Relaxed structures: RuAl(110) on SrO(001) (rock salt structure)

The metal film is strained to fit the substrate, and the learned potential PET-MAD placed it. DFT then relaxed the substrate's upper half and the film's two nearest planes, with the rest of the film rigid.

The substrate's slab alone (24 O and 24 Sr atoms), relaxed in r2SCAN+rVV10:
48
Lattice="3.6347 3.6347 0 -10.9042 10.9042 0 0 0 27.763" pbc="T T F"
Sr 0 3.634 5.5
Sr 3.635 3.634 5.5
Sr -3.635 7.269 5.5
Sr 0 7.269 5.5
Sr -7.27 10.903 5.5
Sr -3.635 10.903 5.5
O 1.817 1.817 5.555
O -1.817 5.451 5.555
O 1.817 5.451 5.555
O -5.452 9.086 5.555
O -1.817 9.086 5.555
O -5.452 12.721 5.555
O 0 0 8.036
Sr -1.817 1.817 8.036
Sr 1.817 1.817 8.036
O -3.635 3.635 8.036
O 0 3.635 8.036
Sr -5.452 5.452 8.036
Sr -1.817 5.452 8.036
O -7.269 7.27 8.036
O -3.635 7.27 8.036
Sr -9.087 9.087 8.036
Sr -5.452 9.087 8.036
O -7.269 10.904 8.036
Sr 0 0 10.616
O -1.817 1.817 10.644
O 1.817 1.817 10.644
Sr -3.635 3.635 10.616
Sr 0 3.635 10.616
O -5.452 5.452 10.644
O -1.817 5.452 10.644
Sr -7.27 7.269 10.616
Sr -3.635 7.269 10.616
O -9.087 9.086 10.644
O -5.452 9.086 10.644
Sr -7.27 10.904 10.616
O 0 0 13.1
O -3.635 3.634 13.1
O 0 3.634 13.1
O -7.269 7.269 13.1
O -3.635 7.269 13.1
O -7.269 10.904 13.1
Sr -1.817 1.817 13.16
Sr 1.817 1.817 13.16
Sr -5.452 5.452 13.16
Sr -1.817 5.452 13.16
Sr -9.087 9.087 13.16
Sr -5.452 9.087 13.16

The strained film alone (24 Al and 24 Ru atoms), relaxed in r2SCAN+rVV10:
48
Lattice="3.6347 3.6347 0 -10.9042 10.9042 0 0 0 27.763" pbc="T T F"
Ru -1.252 1.459 15.454
Al 0.566 3.277 15.475
Al -2.463 3.882 15.475
Ru -0.646 5.699 15.454
Ru -3.675 6.305 15.454
Ru -6.704 6.911 15.454
Al -1.858 8.123 15.475
Al -4.886 8.729 15.475
Al -7.915 9.335 15.475
Ru -6.098 11.152 15.454
Ru -9.127 11.757 15.454
Al -7.31 13.575 15.475
Al 0.262 1.155 17.5
Ru 2.08 2.972 17.51
Ru -0.949 3.578 17.51
Ru -3.978 4.184 17.51
Al 0.868 5.395 17.5
Al -2.161 6.001 17.5
Al -5.19 6.607 17.5
Ru -3.372 8.424 17.51
Ru -6.401 9.03 17.51
Ru -9.43 9.636 17.51
Al -4.584 10.848 17.5
Al -7.613 11.453 17.5
Ru -1.252 1.458 19.551
Al 0.565 3.276 19.551
Al -2.464 3.881 19.551
Ru -0.646 5.699 19.551
Ru -3.675 6.304 19.551
Ru -6.704 6.91 19.551
Al -1.858 8.122 19.551
Al -4.887 8.728 19.551
Al -7.916 9.333 19.551
Ru -6.099 11.151 19.551
Ru -9.128 11.757 19.551
Al -7.31 13.574 19.551
Al 0.262 1.155 21.656
Ru 2.08 2.973 21.656
Ru -0.949 3.578 21.656
Ru -3.978 4.184 21.656
Al 0.868 5.396 21.656
Al -2.161 6.002 21.656
Al -5.19 6.607 21.656
Ru -3.372 8.425 21.656
Ru -6.401 9.03 21.656
Ru -9.43 9.636 21.656
Al -4.584 10.848 21.656
Al -7.613 11.454 21.656
